Relaxed structures from a DFT study of Ru on Cu's site at the 1/2⟨110⟩ edge dislocation in Cu (Fm-3m)

They can include metastable forms and reference structures, such as a clean host or a free molecule. Learned potentials proposed many of the starting structures, and made any amorphous part.

The defect in the dipole's cell (Cu743Ru), relaxed in PBEsol with the first 506 atoms held:
744
Lattice="39.2928 0 0 0.0652 24.6673 2.1821 0 0 8.7284" pbc="T T T"
Cu 5.089 1.185 0.643
Cu 7.713 1.241 0.63
Cu 12.999 1.242 0.629
Cu 15.63 1.194 0.639
Cu 10.354 1.254 0.627
Cu 18.799 7.198 0.646
Cu 23.487 0.863 0.704
Cu 20.872 0.974 0.684
Cu 2.47 1.083 0.664
Cu 18.251 1.096 0.66
Cu 4.413 7.314 0.707
Cu 16.393 7.328 0.745
Cu 6.801 7.376 0.841
Cu 14.007 7.36 0.882
Cu 9.194 7.347 0.952
Cu 11.606 7.337 0.968
Cu 11.69 3.262 1.247
Cu 1.09 3.043 1.344
Cu 19.637 3.057 1.338
Cu 3.714 3.163 1.313
Cu 6.355 3.248 1.277
Cu 14.358 3.248 1.267
Cu 17.007 3.177 1.303
Cu 9.016 3.266 1.251
Cu 25.071 9.005 1.345
Cu 27.552 8.967 1.328
Cu 30.038 8.955 1.322
Cu 32.524 8.962 1.328
Cu 35.009 8.998 1.342
Cu 22.25 2.94 1.364
Cu 24.846 2.852 1.379
Cu 22.6 9.085 1.366
Cu 37.483 9.075 1.36
Cu 0.648 9.191 1.385
Cu 20.147 9.207 1.397
Cu 3.089 9.328 1.43
Cu 17.708 9.346 1.448
Cu 22.742 15.31 1.433
Cu 5.526 9.432 1.498
Cu 15.269 9.433 1.52
Cu 20.303 15.45 1.482
Cu 2.964 15.559 1.514
Cu 5.437 15.64 1.531
Cu 15.375 15.643 1.532
Cu 17.848 15.568 1.511
Cu 7.921 15.679 1.546
Cu 12.893 15.679 1.548
Cu 10.399 9.442 1.607
Cu 12.832 9.444 1.587
Cu 7.966 9.455 1.571
Cu 10.407 15.689 1.554
Cu 10.356 5.27 1.825
Cu 13.034 5.269 1.841
Cu 4.961 5.233 1.935
Cu 15.742 5.24 1.909
Cu 7.671 5.276 1.856
Cu 21.044 5.02 2.031
Cu 38.989 5.01 2.039
Cu 2.3 5.124 2.001
Cu 18.425 5.138 1.986
Cu 28.745 4.833 2.072
Cu 31.298 4.831 2.073
Cu 23.625 4.925 2.056
Cu 26.189 4.862 2.068
Cu 33.853 4.858 2.071
Cu 36.414 4.918 2.061
Cu 23.883 11.112 2.106
Cu 26.346 11.054 2.075
Cu 21.429 11.22 2.137
Cu 1.818 11.341 2.164
Cu 18.982 11.357 2.171
Cu 4.266 11.46 2.203
Cu 6.72 11.522 2.248
Cu 16.533 11.468 2.212
Cu 21.652 17.459 2.234
Cu 22.181 23.559 2.213
Cu 19.561 23.681 2.189
Cu 3.9 23.779 2.171
Cu 16.947 23.789 2.17
Cu 6.506 23.856 2.16
Cu 9.114 23.892 2.158
Cu 11.727 23.894 2.159
Cu 14.338 23.862 2.16
Cu 9.175 11.532 2.286
Cu 11.625 11.528 2.291
Cu 14.078 11.518 2.26
Cu 19.193 17.585 2.266
Cu 4.123 17.67 2.273
Cu 6.636 17.729 2.274
Cu 14.188 17.732 2.275
Cu 16.699 17.677 2.273
Cu 9.154 17.755 2.276
Cu 11.671 17.755 2.277
Cu 3.779 1.138 2.835
Cu 6.399 1.22 2.817
Cu 14.316 1.224 2.814
Cu 16.941 1.15 2.831
Cu 9.031 1.251 2.81
Cu 11.678 1.251 2.809
Cu 24.998 6.94 2.784
Cu 27.512 6.899 2.781
Cu 30.03 6.886 2.78
Cu 32.547 6.896 2.782
Cu 35.064 6.934 2.784
Cu 22.495 7.017 2.787
Cu 37.572 7.008 2.784
Cu 0.765 7.115 2.794
Cu 20.02 7.13 2.805
Cu 3.209 7.248 2.841
Cu 22.18 0.915 2.877
Cu 19.562 1.036 2.854
Cu 17.591 7.269 2.869
Cu 22.69 13.235 2.871
Cu 20.244 13.369 2.907
Cu 3.01 13.484 2.937
Cu 17.794 13.494 2.938
Cu 5.608 7.36 2.953
Cu 15.2 7.36 2.996
Cu 5.47 13.57 2.965
Cu 7.936 13.607 2.993
Cu 10.403 13.612 3.007
Cu 12.869 13.604 2.997
Cu 15.334 13.572 2.97
Cu 20.692 19.578 3.042
Cu 18.099 19.684 3.009
Cu 5.306 19.753 2.991
Cu 7.864 19.8 2.985
Cu 10.417 19.815 2.985
Cu 12.971 19.803 2.987
Cu 15.529 19.76 2.993
Cu 12.81 7.347 3.118
Cu 7.995 7.365 3.088
Cu 10.399 7.336 3.155
Cu 7.683 3.263 3.444
Cu 10.353 3.264 3.428
Cu 13.026 3.259 3.437
Cu 20.946 2.996 3.534
Cu 39.077 2.984 3.539
Cu 2.4 3.104 3.512
Cu 18.324 3.12 3.504
Cu 5.032 3.214 3.477
Cu 15.685 3.222 3.467
Cu 23.833 9.04 3.537
Cu 26.311 8.982 3.518
Cu 28.795 8.958 3.506
Cu 31.281 8.956 3.506
Cu 33.767 8.975 3.517
Cu 36.248 9.031 3.533
Cu 26.14 2.821 3.565
Cu 23.549 2.892 3.555
Cu 21.371 9.142 3.562
Cu 38.715 9.129 3.553
Cu 1.87 9.259 3.587
Cu 18.926 9.278 3.602
Cu 4.307 9.389 3.643
Cu 21.523 15.38 3.643
Cu 14.05 9.445 3.74
Cu 16.489 9.4 3.664
Cu 6.747 9.452 3.719
Cu 19.077 15.513 3.68
Cu 4.199 15.605 3.705
Cu 16.613 15.611 3.704
Cu 6.678 15.664 3.721
Cu 9.164 15.687 3.733
Cu 11.65 15.686 3.735
Cu 14.135 15.665 3.723
Cu 22.108 21.536 3.732
Cu 19.487 21.659 3.703
Cu 3.956 21.751 3.683
Cu 6.545 21.821 3.673
Cu 14.296 21.827 3.674
Cu 16.885 21.76 3.683
Cu 9.128 21.856 3.671
Cu 11.711 21.858 3.672
Cu 9.183 9.448 3.778
Cu 11.615 9.441 3.786
Cu 9.018 5.274 4.016
Cu 11.693 5.269 4.009
Cu 17.093 5.196 4.133
Cu 6.315 5.265 4.074
Cu 14.385 5.262 4.051
Cu 24.909 4.889 4.246
Cu 35.132 4.884 4.25
Cu 22.338 4.968 4.228
Cu 37.699 4.961 4.234
Cu 0.993 5.065 4.204
Cu 19.741 5.077 4.194
Cu 3.622 5.183 4.154
Cu 27.468 4.844 4.253
Cu 30.021 4.828 4.255
Cu 32.575 4.841 4.255
Cu 25.114 11.077 4.273
Cu 22.654 11.16 4.304
Cu 0.595 11.273 4.329
Cu 20.205 11.288 4.336
Cu 5.203 23.822 4.347
Cu 15.642 23.831 4.346
Cu 7.809 23.879 4.34
Cu 10.42 23.897 4.341
Cu 13.033 23.882 4.341
Cu 3.041 11.406 4.365
Cu 17.758 11.419 4.373
Cu 5.492 11.499 4.407
Cu 15.305 11.501 4.418
Cu 22.862 17.388 4.38
Cu 20.428 17.526 4.438
Cu 23.492 23.503 4.407
Cu 20.87 23.62 4.383
Cu 2.595 23.727 4.363
Cu 18.253 23.739 4.361
Cu 7.948 11.531 4.452
Cu 10.4 11.53 4.475
Cu 12.851 11.526 4.461
Cu 17.949 17.636 4.453
Cu 5.379 17.704 4.455
Cu 7.895 17.745 4.457
Cu 12.93 17.747 4.459
Cu 15.445 17.709 4.456
Cu 10.413 17.758 4.459
Cu 20.872 0.974 5.048
Cu 2.47 1.083 5.029
Cu 18.251 1.096 5.024
Cu 5.089 1.185 5.007
Cu 7.713 1.241 4.994
Cu 12.999 1.242 4.993
Cu 15.63 1.194 5.003
Cu 10.354 1.254 4.991
Cu 26.254 6.915 4.964
Cu 28.771 6.889 4.962
Cu 31.288 6.888 4.963
Cu 33.806 6.911 4.966
Cu 23.744 6.974 4.967
Cu 36.32 6.966 4.966
Cu 21.253 7.069 4.975
Cu 38.819 7.058 4.969
Cu 1.993 7.179 4.992
Cu 18.799 7.198 5.011
Cu 23.916 13.183 5.031
Cu 23.487 0.863 5.068
Cu 4.413 7.314 5.071
Cu 16.393 7.328 5.109
Cu 21.467 13.3 5.072
Cu 1.784 13.423 5.105
Cu 19.02 13.436 5.105
Cu 4.239 13.533 5.133
Cu 16.565 13.54 5.136
Cu 6.801 7.376 5.206
Cu 14.007 7.36 5.246
Cu 6.703 13.594 5.162
Cu 9.17 13.612 5.185
Cu 11.636 13.61 5.187
Cu 14.101 13.593 5.167
Cu 22.005 19.517 5.248
Cu 19.391 19.634 5.205
Cu 4.023 19.717 5.18
Cu 16.812 19.727 5.182
Cu 6.586 19.781 5.169
Cu 9.141 19.811 5.166
Cu 11.694 19.812 5.167
Cu 14.249 19.785 5.171
Cu 9.194 7.347 5.316
Cu 11.606 7.337 5.332
Cu 6.355 3.248 5.641
Cu 14.358 3.248 5.632
Cu 9.016 3.266 5.615
Cu 11.69 3.262 5.612
Cu 22.25 2.94 5.728
Cu 24.846 2.852 5.743
Cu 1.09 3.043 5.708
Cu 19.637 3.057 5.702
Cu 3.714 3.163 5.677
Cu 17.007 3.177 5.668
Cu 25.071 9.005 5.709
Cu 27.552 8.967 5.693
Cu 30.038 8.955 5.686
Cu 32.524 8.962 5.692
Cu 35.009 8.998 5.707
Cu 22.6 9.085 5.73
Cu 37.483 9.075 5.724
Cu 0.648 9.191 5.75
Cu 20.147 9.207 5.761
Cu 3.089 9.328 5.794
Cu 17.708 9.346 5.812
Cu 22.742 15.31 5.798
Cu 20.303 15.45 5.846
Cu 5.526 9.432 5.862
Cu 15.269 9.433 5.884
Cu 7.966 9.455 5.936
Cu 2.964 15.559 5.878
Cu 5.437 15.64 5.896
Cu 15.375 15.643 5.896
Cu 17.848 15.568 5.875
Cu 7.921 15.679 5.91
Cu 10.407 15.689 5.918
Cu 12.893 15.679 5.912
Cu 20.795 21.598 5.898
Cu 18.184 21.713 5.874
Cu 5.251 21.791 5.859
Cu 7.837 21.843 5.854
Cu 13.003 21.847 5.855
Cu 15.589 21.798 5.86
Cu 10.42 21.861 5.854
Cu 10.399 9.442 5.971
Cu 12.832 9.444 5.951
Cu 7.671 5.276 6.22
Cu 10.356 5.27 6.189
Cu 13.034 5.268 6.205
Cu 18.425 5.138 6.35
Cu 4.961 5.233 6.299
Cu 15.742 5.24 6.273
Cu 28.745 4.833 6.436
Cu 31.298 4.831 6.437
Cu 23.625 4.925 6.421
Cu 26.189 4.862 6.432
Cu 33.853 4.858 6.435
Cu 36.414 4.918 6.425
Cu 21.044 5.02 6.395
Cu 38.989 5.01 6.403
Cu 2.3 5.124 6.365
Cu 26.346 11.054 6.439
Cu 23.883 11.112 6.471
Cu 21.429 11.22 6.501
Cu 1.818 11.341 6.528
Cu 18.982 11.357 6.535
Cu 3.9 23.779 6.536
Cu 16.947 23.789 6.534
Cu 6.506 23.856 6.524
Cu 9.114 23.892 6.523
Cu 11.727 23.894 6.523
Cu 14.338 23.862 6.525
Cu 4.266 11.46 6.567
Cu 6.72 11.522 6.612
Cu 9.175 11.532 6.65
Cu 14.078 11.518 6.624
Cu 16.533 11.468 6.577
Cu 21.652 17.459 6.599
Cu 19.193 17.585 6.631
Cu 4.123 17.67 6.637
Cu 6.636 17.729 6.638
Cu 14.188 17.732 6.639
Cu 16.699 17.677 6.637
Cu 9.154 17.755 6.641
Cu 11.671 17.755 6.642
Cu 22.181 23.559 6.577
Cu 19.561 23.681 6.553
Cu 11.625 11.528 6.655
Cu 24.998 6.94 7.148
Cu 27.512 6.899 7.145
Cu 30.03 6.886 7.144
Cu 32.547 6.896 7.146
Cu 35.064 6.934 7.148
Cu 37.572 7.008 7.148
Cu 22.18 0.915 7.241
Cu 19.562 1.036 7.218
Cu 3.779 1.138 7.199
Cu 6.399 1.22 7.181
Cu 14.316 1.224 7.178
Cu 16.941 1.15 7.195
Cu 9.031 1.251 7.173
Cu 11.678 1.251 7.173
Cu 22.495 7.017 7.151
Cu 0.765 7.115 7.157
Cu 20.02 7.13 7.168
Cu 3.209 7.248 7.204
Cu 17.591 7.269 7.233
Cu 22.69 13.235 7.235
Cu 5.608 7.36 7.316
Cu 20.244 13.369 7.271
Cu 3.01 13.484 7.302
Cu 17.794 13.494 7.303
Cu 5.47 13.57 7.33
Cu 15.334 13.572 7.334
Cu 7.864 19.8 7.349
Cu 10.417 19.815 7.349
Cu 15.2 7.36 7.36
Cu 7.936 13.607 7.357
Cu 10.403 13.612 7.371
Cu 12.869 13.604 7.362
Cu 20.692 19.578 7.406
Cu 18.099 19.684 7.374
Cu 5.306 19.753 7.355
Cu 12.971 19.803 7.351
Cu 15.529 19.76 7.357
Cu 10.399 7.336 7.519
Cu 12.809 7.347 7.482
Cu 7.995 7.365 7.452
Cu 5.032 3.214 7.841
Cu 15.685 3.222 7.83
Cu 7.683 3.263 7.808
Cu 10.353 3.264 7.792
Cu 13.026 3.259 7.801
Cu 26.14 2.821 7.929
Cu 23.549 2.892 7.919
Cu 20.946 2.996 7.898
Cu 39.077 2.984 7.902
Cu 2.4 3.104 7.875
Cu 18.324 3.12 7.868
Cu 23.833 9.04 7.901
Cu 26.311 8.982 7.882
Cu 28.795 8.958 7.869
Cu 31.281 8.956 7.869
Cu 33.767 8.975 7.881
Cu 36.248 9.031 7.896
Cu 21.371 9.142 7.926
Cu 38.715 9.129 7.917
Cu 1.87 9.259 7.951
Cu 18.926 9.278 7.965
Cu 4.307 9.389 8.007
Cu 16.489 9.4 8.028
Cu 21.523 15.379 8.007
Cu 19.077 15.513 8.045
Cu 3.956 21.751 8.048
Cu 6.545 21.821 8.037
Cu 14.296 21.827 8.038
Cu 16.885 21.76 8.048
Cu 9.128 21.856 8.036
Cu 11.711 21.858 8.036
Cu 9.183 9.448 8.142
Cu 14.05 9.445 8.104
Cu 6.747 9.452 8.083
Cu 4.199 15.605 8.07
Cu 16.613 15.611 8.069
Cu 6.678 15.664 8.086
Cu 9.164 15.687 8.098
Cu 11.65 15.686 8.099
Cu 14.135 15.665 8.088
Cu 22.108 21.536 8.097
Cu 19.487 21.659 8.067
Cu 11.615 9.441 8.15
Cu 6.315 5.265 8.438
Cu 9.018 5.274 8.38
Cu 11.693 5.269 8.373
Cu 14.385 5.262 8.414
Cu 3.622 5.183 8.518
Cu 17.093 5.196 8.497
Cu 27.468 4.844 8.616
Cu 30.021 4.828 8.618
Cu 32.575 4.841 8.619
Cu 24.909 4.889 8.609
Cu 35.132 4.884 8.613
Cu 22.338 4.968 8.592
Cu 37.699 4.961 8.597
Cu 0.993 5.065 8.568
Cu 19.741 5.077 8.558
Cu 25.114 11.077 8.637
Cu 22.654 11.16 8.668
Cu 0.595 11.273 8.693
Cu 20.205 11.288 8.699
Cu 3.041 11.406 8.729
Cu 17.758 11.419 8.737
Cu 22.862 17.388 8.744
Cu 20.87 23.62 8.748
Cu 2.595 23.727 8.727
Cu 18.253 23.739 8.725
Cu 5.203 23.822 8.711
Cu 15.642 23.831 8.711
Cu 7.809 23.879 8.705
Cu 10.42 23.897 8.706
Cu 13.033 23.882 8.706
Cu 5.492 11.499 8.771
Cu 7.948 11.531 8.816
Cu 10.4 11.53 8.839
Cu 12.851 11.526 8.825
Cu 15.305 11.501 8.782
Cu 20.428 17.526 8.803
Cu 17.949 17.636 8.818
Cu 5.379 17.704 8.82
Cu 7.895 17.745 8.822
Cu 12.93 17.747 8.823
Cu 15.445 17.709 8.821
Cu 10.413 17.758 8.824
Cu 23.492 23.503 8.771
Cu 26.254 6.915 9.328
Cu 28.771 6.889 9.326
Cu 31.288 6.888 9.327
Cu 33.806 6.911 9.329
Cu 23.744 6.974 9.331
Cu 36.32 6.966 9.33
Cu 21.253 7.069 9.338
Cu 38.819 7.058 9.332
Cu 1.993 7.179 9.356
Cu 23.916 13.183 9.396
Cu 21.467 13.3 9.436
Cu 1.784 13.423 9.47
Cu 19.02 13.436 9.47
Cu 4.239 13.533 9.498
Cu 16.565 13.54 9.501
Cu 6.703 13.594 9.527
Cu 9.17 13.612 9.549
Cu 14.101 13.593 9.532
Cu 4.023 19.717 9.545
Cu 16.812 19.727 9.546
Cu 6.586 19.781 9.534
Cu 9.141 19.811 9.531
Cu 11.694 19.812 9.532
Cu 14.249 19.785 9.536
Cu 11.636 13.61 9.552
Cu 22.005 19.517 9.613
Cu 19.391 19.634 9.57
Cu 18.184 21.713 10.239
Cu 5.251 21.791 10.224
Cu 7.837 21.843 10.218
Cu 13.003 21.847 10.22
Cu 15.589 21.798 10.224
Cu 10.42 21.861 10.219
Cu 20.795 21.598 10.263
Cu 31.321 0.75 0.714
Cu 26.095 0.787 0.713
Cu 28.703 0.756 0.715
Cu 33.929 0.785 0.713
Cu 36.541 0.865 0.705
Cu 39.148 0.966 0.687
Cu 27.431 2.802 1.385
Cu 30.017 2.781 1.385
Cu 32.599 2.799 1.383
Cu 35.183 2.846 1.38
Cu 37.779 2.935 1.367
Cu 25.179 15.217 1.361
Cu 34.924 15.196 1.377
Cu 37.357 15.31 1.444
Cu 0.506 15.442 1.489
Cu 28.845 17.306 1.911
Cu 31.257 17.292 1.923
Cu 26.446 17.284 2.003
Cu 28.81 11.033 2.053
Cu 31.277 11.028 2.055
Cu 33.745 11.042 2.078
Cu 36.211 11.101 2.104
Cu 38.665 11.21 2.132
Cu 33.648 17.219 2.063
Cu 24.061 17.326 2.142
Cu 36.029 17.328 2.173
Cu 38.449 17.456 2.246
Cu 27.431 23.406 2.244
Cu 30.072 23.398 2.247
Cu 32.723 23.407 2.24
Cu 24.803 23.457 2.233
Cu 35.359 23.468 2.234
Cu 37.972 23.557 2.214
Cu 1.291 23.671 2.19
Cu 1.622 17.575 2.27
Cu 25.142 13.148 2.825
Cu 27.597 13.12 2.781
Cu 30.047 13.109 2.765
Cu 32.499 13.103 2.789
Cu 34.957 13.131 2.832
Cu 30.017 0.743 2.896
Cu 24.791 0.821 2.892
Cu 27.401 0.764 2.897
Cu 32.626 0.763 2.893
Cu 35.231 0.814 2.891
Cu 37.841 0.908 2.878
Cu 1.163 1.025 2.858
Cu 37.408 13.23 2.872
Cu 0.561 13.359 2.909
Cu 0.161 19.569 3.037
Cu 2.742 19.673 3.007
Cu 23.331 19.458 3.099
Cu 36.837 19.456 3.084
Cu 26.034 19.385 3.18
Cu 28.727 19.375 3.225
Cu 31.401 19.368 3.23
Cu 34.161 19.365 3.171
Cu 26.398 15.2 3.504
Cu 28.833 15.203 3.453
Cu 31.263 15.189 3.461
Cu 33.703 15.17 3.528
Cu 28.725 2.787 3.566
Cu 31.308 2.786 3.567
Cu 33.891 2.818 3.565
Cu 36.479 2.886 3.556
Cu 36.14 15.248 3.595
Cu 23.959 15.253 3.582
Cu 38.577 15.375 3.651
Cu 1.733 15.504 3.686
Cu 38.045 21.534 3.733
Cu 1.362 21.65 3.703
Cu 24.745 21.43 3.768
Cu 27.402 21.387 3.799
Cu 30.071 21.382 3.807
Cu 32.76 21.366 3.776
Cu 35.419 21.427 3.761
Cu 27.638 17.294 4.128
Cu 30.044 17.304 4.083
Cu 27.578 11.041 4.244
Cu 30.044 11.03 4.234
Cu 32.511 11.032 4.247
Cu 32.447 17.271 4.157
Cu 34.978 11.065 4.274
Cu 37.438 11.152 4.3
Cu 25.253 17.288 4.256
Cu 34.838 17.27 4.3
Cu 37.236 17.388 4.4
Cu 0.386 17.518 4.447
Cu 26.115 23.425 4.423
Cu 28.753 23.395 4.428
Cu 31.407 23.385 4.421
Cu 34.036 23.417 4.415
Cu 36.66 23.5 4.405
Cu 39.278 23.613 4.385
Cu 2.871 17.626 4.454
Cu 28.822 13.116 4.949
Cu 26.369 13.127 4.983
Cu 31.273 13.107 4.956
Cu 33.728 13.111 4.995
Cu 36.182 13.178 5.035
Cu 28.708 0.749 5.077
Cu 31.321 0.749 5.076
Cu 26.097 0.786 5.077
Cu 33.929 0.784 5.075
Cu 36.535 0.858 5.067
Cu 39.146 0.964 5.05
Cu 38.631 13.292 5.073
Cu 38.146 19.512 5.242
Cu 1.452 19.624 5.203
Cu 24.681 19.412 5.322
Cu 35.496 19.404 5.303
Cu 27.389 19.376 5.394
Cu 30.069 19.371 5.408
Cu 32.776 19.363 5.365
Cu 30.044 15.197 5.631
Cu 27.433 2.799 5.748
Cu 30.017 2.781 5.748
Cu 32.599 2.798 5.747
Cu 35.184 2.847 5.744
Cu 37.777 2.932 5.73
Cu 25.178 15.216 5.726
Cu 27.614 15.198 5.655
Cu 32.48 15.183 5.669
Cu 34.921 15.204 5.746
Cu 37.358 15.308 5.809
Cu 0.506 15.442 5.854
Cu 34.086 21.393 5.948
Cu 23.424 21.477 5.933
Cu 36.727 21.474 5.929
Cu 0.058 21.593 5.899
Cu 2.661 21.704 5.876
Cu 26.07 21.4 5.968
Cu 28.741 21.38 5.989
Cu 31.422 21.372 5.972
Cu 28.837 17.305 6.275
Cu 31.244 17.285 6.28
Cu 28.809 11.033 6.416
Cu 31.277 11.027 6.419
Cu 33.746 11.041 6.442
Cu 26.443 17.283 6.368
Cu 33.638 17.26 6.401
Cu 36.211 11.103 6.468
Cu 38.664 11.211 6.497
Cu 24.059 17.325 6.507
Cu 36.028 17.323 6.539
Cu 38.448 17.456 6.613
Cu 1.624 17.575 6.635
Cu 27.434 23.404 6.608
Cu 30.083 23.385 6.607
Cu 32.723 23.401 6.6
Cu 24.803 23.458 6.598
Cu 35.346 23.454 6.593
Cu 37.967 23.553 6.576
Cu 1.292 23.672 6.556
Cu 27.595 13.12 7.146
Cu 30.044 13.104 7.128
Cu 37.839 0.908 7.241
Cu 1.162 1.024 7.222
Cu 25.142 13.148 7.19
Cu 32.5 13.101 7.151
Cu 34.958 13.134 7.196
Cu 37.407 13.232 7.238
Cu 30.014 0.748 7.26
Cu 24.792 0.82 7.256
Cu 27.403 0.762 7.259
Cu 32.625 0.766 7.259
Cu 35.233 0.819 7.255
Cu 0.561 13.358 7.273
Cu 0.155 19.569 7.401
Cu 2.74 19.674 7.372
Cu 26.039 19.385 7.547
Cu 34.139 19.383 7.498
Cu 23.334 19.459 7.463
Cu 36.822 19.454 7.454
Cu 28.739 19.374 7.592
Cu 31.424 19.358 7.557
Cu 28.831 15.203 7.819
Cu 31.257 15.171 7.819
Cu 28.724 2.788 7.93
Cu 31.307 2.787 7.931
Cu 33.891 2.819 7.93
Cu 36.479 2.887 7.92
Cu 26.397 15.2 7.87
Cu 33.702 15.174 7.884
Cu 23.959 15.253 7.946
Cu 36.135 15.257 7.963
Cu 38.577 15.375 8.016
Cu 1.732 15.504 8.05
Cu 24.748 21.429 8.134
Cu 32.756 21.39 8.147
Cu 35.41 21.431 8.122
Cu 38.038 21.531 8.093
Cu 1.358 21.649 8.069
Cu 27.407 21.385 8.162
Cu 30.085 21.374 8.165
Cu 30.042 17.308 8.446
Cu 32.432 17.222 8.502
Cu 27.639 17.296 8.494
Cu 27.577 11.04 8.608
Cu 30.043 11.028 8.598
Cu 32.511 11.031 8.611
Cu 34.979 11.066 8.637
Cu 25.253 17.288 8.619
Cu 37.44 11.15 8.664
Cu 34.816 17.299 8.663
Cu 39.275 23.611 8.747
Cu 37.228 17.388 8.766
Cu 0.384 17.517 8.808
Cu 2.871 17.626 8.82
Cu 26.117 23.424 8.785
Cu 28.759 23.39 8.79
Cu 31.401 23.396 8.787
Cu 34.039 23.428 8.781
Cu 36.657 23.5 8.768
Cu 26.37 13.128 9.348
Cu 28.821 13.114 9.314
Cu 31.271 13.103 9.319
Cu 33.728 13.11 9.356
Cu 36.185 13.174 9.398
Cu 38.63 13.293 9.438
Cu 38.141 19.512 9.605
Cu 1.451 19.623 9.566
Ru 32.786 19.35 9.741
Cu 24.683 19.411 9.687
Cu 35.486 19.42 9.672
Cu 27.4 19.377 9.758
Cu 30.089 19.376 9.775
Cu 27.617 15.2 10.02
Cu 30.047 15.198 9.996
Cu 32.48 15.17 10.033
Cu 2.662 21.703 10.238
Cu 26.071 21.399 10.332
Cu 34.107 21.424 10.331
Cu 23.423 21.477 10.296
Cu 36.737 21.482 10.292
Cu 0.058 21.592 10.263
Cu 28.737 21.385 10.35
Cu 31.405 21.398 10.352
